Relaxed structures: Al0.125Ga0.875As0.4375Sb0.5625/In0.4375Al0.5625As on AlAs0.5Sb0.5(001)

Each layer is strained to the substrate's lattice, and an alloy is one quasirandom cell.

Bulk Al0.125Ga0.875As0.4375Sb0.5625, strained in its (001) plane (2 Al, 7 As, 14 Ga and 9 Sb atoms), relaxed in r2SCAN+rVV10:
32
Lattice="8.3651 0 0 0 8.3651 0 0 0 11.8186" pbc="T T T"
Ga 4.175 4.051 0.626
Ga 8.361 4.187 0.728
Ga 4.105 0.092 0.76
Al 0.127 0.008 0.89
As 2.153 0.04 2.285
Sb 6.247 0.027 2.27
Sb 6.235 4.148 2.261
Sb 2.122 4.157 2.254
Al 2.215 6.39 3.703
Ga 2.102 2.005 3.793
Ga 6.15 6.286 3.781
Ga 6.268 2.07 3.872
As 0.015 2.029 5.196
As 4.169 2.06 5.202
Sb 0.006 6.299 5.193
As 4.162 6.326 5.213
Ga 4.165 4.186 6.487
Ga 0.012 4.055 6.572
Ga 4.179 0.023 6.653
Ga 8.358 0.089 6.732
As 2.114 0.042 8.068
As 6.242 0.043 8.072
Sb 2.12 4.155 8.081
Sb 6.242 4.154 8.079
Ga 2.093 6.382 9.466
Ga 6.269 6.394 9.49
Ga 2.19 1.997 9.576
Ga 6.165 1.982 9.596
As 4.162 2.02 11.047
Sb 0.015 6.334 11.048
Sb 4.166 6.306 11.05
Sb 0.009 2.044 11.054

Bulk In0.4375Al0.5625As, strained in its (001) plane (9 Al, 16 As and 7 In atoms), relaxed in r2SCAN+rVV10:
32
Lattice="8.3651 0 0 0 8.3651 0 0 0 11.5326" pbc="T T T"
Al 4.214 4.211 0.773
In 8.327 4.219 0.774
Al 4.216 8.331 0.783
In 8.33 8.328 0.776
As 2.196 4.293 2.164
As 2.187 8.256 2.189
As 6.159 4.183 2.277
As 6.175 8.364 2.301
In 2.142 2.106 3.631
Al 6.227 2.106 3.638
Al 2.139 6.259 3.623
Al 6.228 6.258 3.631
As 0 6.175 4.909
As 8.259 2.189 5.019
As 4.183 6.273 5.045
As 4.296 2.09 5.156
Al 4.21 4.214 6.44
Al 8.33 4.217 6.425
Al 4.214 8.333 6.441
In 8.328 8.331 6.432
As 2.096 4.184 7.723
As 2.197 0.002 7.812
As 6.26 4.295 7.837
As 6.159 8.259 7.927
In 2.153 2.115 9.344
In 6.218 2.114 9.344
In 2.15 6.253 9.343
Al 6.225 6.257 9.344
As 8.263 6.274 10.696
As 0.004 2.091 10.811
As 4.299 6.262 10.901
As 4.186 2.097 11.015

A superlattice of the two layers (18 Al, 35 As, 20 Ga, 10 In and 13 Sb atoms), relaxed in r2SCAN:
96
Lattice="8.3651 0 0 0 8.3651 0 0 0 35.0399" pbc="T T T"
Ga 4.192 4.164 0.728
Ga 8.352 4.205 0.708
Ga 4.116 0.01 0.783
Al 0.094 8.351 0.755
As 2.099 0.017 2.223
Sb 2.092 4.17 2.27
Sb 6.267 4.183 2.309
Sb 6.277 8.358 2.259
Al 2.18 6.405 3.702
Ga 2.089 1.982 3.76
Ga 6.177 6.301 3.829
Ga 6.275 2.055 3.852
As 0.016 2.018 5.196
As 4.163 2.047 5.179
Sb 0.016 6.306 5.243
As 4.147 6.331 5.204
Ga 4.159 4.179 6.479
Ga 0.016 4.043 6.585
Ga 4.173 0.022 6.657
Ga 8.36 0.096 6.759
As 2.114 0.043 8.089
As 6.239 0.043 8.087
Sb 2.121 4.148 8.097
Sb 6.239 4.15 8.086
Ga 2.089 6.38 9.489
Ga 6.273 6.393 9.508
Ga 2.185 1.992 9.599
Ga 6.169 1.98 9.615
Sb 0.01 2.039 11.098
As 4.162 2.014 11.052
Sb 0.015 6.34 11.091
Sb 4.168 6.313 11.065
Ga 4.176 4.045 12.433
Ga 4.105 0.101 12.601
Ga 0 4.188 12.594
Al 0.129 0.011 12.776
Sb 6.223 0.046 14.143
Sb 6.206 4.134 14.09
Sb 2.156 4.159 14.09
As 2.178 0.047 14.162
Ga 6.089 6.268 15.601
Al 2.272 6.376 15.559
Ga 2.141 2.032 15.669
Ga 6.232 2.095 15.76
Sb 8.359 6.28 16.893
As 0.022 2.072 17.002
As 4.174 6.294 17.149
As 4.164 2.077 17.178
Al 4.176 4.19 18.522
In 8.337 0.043 18.633
In 0 4.128 18.603
Al 4.195 8.36 18.577
As 6.14 4.168 20.033
As 2.219 4.262 19.998
As 2.198 8.283 20.029
As 6.152 0.015 20.105
Al 6.208 2.116 21.447
Al 2.143 6.257 21.428
Al 6.223 6.25 21.411
In 2.163 2.104 21.497
As 8.359 6.173 22.707
As 8.248 2.191 22.833
As 4.19 6.27 22.852
As 4.314 2.093 23.007
Al 8.328 4.219 24.238
In 8.324 8.328 24.248
Al 4.214 4.221 24.267
Al 4.22 8.324 24.268
As 2.096 4.187 25.545
As 2.198 0 25.64
As 6.263 4.298 25.661
As 6.161 8.256 25.758
In 2.159 2.12 27.178
In 6.222 2.117 27.172
In 2.158 6.248 27.178
Al 6.228 6.252 27.172
As 8.262 6.266 28.518
As 0.005 2.097 28.648
As 4.311 6.249 28.74
As 4.196 2.108 28.859
In 8.314 4.227 30.148
Al 4.224 8.328 30.142
In 8.328 8.318 30.128
Al 4.231 4.214 30.181
As 2.182 4.31 31.536
As 2.189 8.238 31.527
As 6.181 4.188 31.714
As 6.179 8.356 31.664
In 2.105 2.094 32.941
Al 6.252 2.069 33.032
Al 2.13 6.271 33.004
Al 6.242 6.293 33.053
As 8.294 2.077 34.432
As 0.024 6.293 34.357
As 4.165 6.284 34.431
As 4.247 2.072 34.45
